Relaxed structures: CuCr5Se8

Biaxial strain was applied to CuCr5Se8 in the (001) plane. Positive strain is tensile. The atoms and the rest of the lattice relaxed, so that the only stress is the imposed one.

CuCr5Se8 (F-43m), -2.4% biaxial strain in the (001) plane, spin-polarized, relaxed in r2SCAN (VASP):
{"group": "I-4m2", "cell": {"a": 7.237, "c": 10.802}, "sites": [["Cr", "2d", 0, 0.5, 0.75], ["Cr", "8i", 0, 0.2538, 0.3717], ["Cu", "2a", 0, 0, 0], ["Se", "8i", 0, 0.2405, 0.6081], ["Se", "8i", 0, 0.2586, 0.1378]]}

CuCr5Se8 (F-43m), -2.4% biaxial strain in the (001) plane, spin-polarized, relaxed in PBEsol (VASP):
{"group": "I-4m2", "cell": {"a": 7.129, "c": 10.642}, "sites": [["Cr", "2d", 0, 0.5, 0.75], ["Cr", "8i", 0, 0.2543, 0.3714], ["Cu", "2a", 0, 0, 0], ["Se", "8i", 0, 0.2407, 0.6083], ["Se", "8i", 0, 0.2581, 0.1379]]}

CuCr5Se8 (F-43m), -1.2% biaxial strain in the (001) plane, spin-polarized, relaxed in r2SCAN (VASP):
{"group": "I-4m2", "cell": {"a": 7.326, "c": 10.659}, "sites": [["Cr", "2d", 0, 0.5, 0.75], ["Cr", "8i", 0, 0.2543, 0.372], ["Cu", "2a", 0, 0, 0], ["Se", "8i", 0, 0.2365, 0.6114], ["Se", "8i", 0, 0.2617, 0.1353]]}

CuCr5Se8 (F-43m), -1.2% biaxial strain in the (001) plane, spin-polarized, relaxed in PBEsol (VASP):
{"group": "I-4m2", "cell": {"a": 7.217, "c": 10.491}, "sites": [["Cr", "2d", 0, 0.5, 0.75], ["Cr", "8i", 0, 0.255, 0.3718], ["Cu", "2a", 0, 0, 0], ["Se", "8i", 0, 0.2364, 0.612], ["Se", "8i", 0, 0.2613, 0.1352]]}

CuCr5Se8 (F-43m), +1.2% biaxial strain in the (001) plane, spin-polarized, relaxed in r2SCAN (VASP):
{"group": "I-4m2", "cell": {"a": 7.504, "c": 10.272}, "sites": [["Cr", "2d", 0, 0.5, 0.75], ["Cr", "8i", 0, 0.2555, 0.3733], ["Cu", "2a", 0, 0, 0], ["Se", "8i", 0, 0.2262, 0.6217], ["Se", "8i", 0, 0.2684, 0.1292]]}

CuCr5Se8 (F-43m), +1.2% biaxial strain in the (001) plane, spin-polarized, relaxed in PBEsol (VASP):
{"group": "I-4m2", "cell": {"a": 7.392, "c": 10.147}, "sites": [["Cr", "2d", 0, 0.5, 0.75], ["Cr", "8i", 0, 0.2561, 0.3729], ["Cu", "2a", 0, 0, 0], ["Se", "8i", 0, 0.2272, 0.6208], ["Se", "8i", 0, 0.268, 0.1292]]}

CuCr5Se8 (F-43m), +2.4% biaxial strain in the (001) plane, spin-polarized, relaxed in r2SCAN (VASP):
{"group": "I-4m2", "cell": {"a": 7.593, "c": 10.096}, "sites": [["Cr", "2d", 0, 0.5, 0.75], ["Cr", "8i", 0, 0.2556, 0.3737], ["Cu", "2a", 0, 0, 0], ["Se", "8i", 0, 0.2225, 0.6259], ["Se", "8i", 0, 0.2718, 0.1259]]}

CuCr5Se8 (F-43m), +2.4% biaxial strain in the (001) plane, spin-polarized, relaxed in PBEsol (VASP):
{"group": "I-4m2", "cell": {"a": 7.48, "c": 9.949}, "sites": [["Cr", "2c", 0, 0.5, 0.25], ["Cr", "8i", 0, 0.2563, 0.6263], ["Cu", "2a", 0, 0, 0], ["Se", "8i", 0, 0.2225, 0.374], ["Se", "8i", 0, 0.2716, 0.8743]]}

CuCr5Se8 (F-43m), +2.4% biaxial strain in the (001) plane, other dimensions held, spin-polarized, relaxed in r2SCAN (VASP):
{"group": "I-4m2", "cell": {"a": 7.593, "c": 10.486}, "sites": [["Cr", "2d", 0, 0.5, 0.75], ["Cr", "8i", 0, 0.2552, 0.373], ["Cu", "2a", 0, 0, 0], ["Se", "8i", 0, 0.227, 0.6194], ["Se", "8i", 0, 0.269, 0.1311]]}

CuCr5Se8 (F-43m), +2.4% biaxial strain in the (001) plane, other dimensions held, spin-polarized, relaxed in PBEsol (VASP):
{"group": "I-4m2", "cell": {"a": 7.48, "c": 10.33}, "sites": [["Cr", "2c", 0, 0.5, 0.25], ["Cr", "8i", 0, 0.2559, 0.6273], ["Cu", "2a", 0, 0, 0], ["Se", "8i", 0, 0.2276, 0.3809], ["Se", "8i", 0, 0.2688, 0.8692]]}
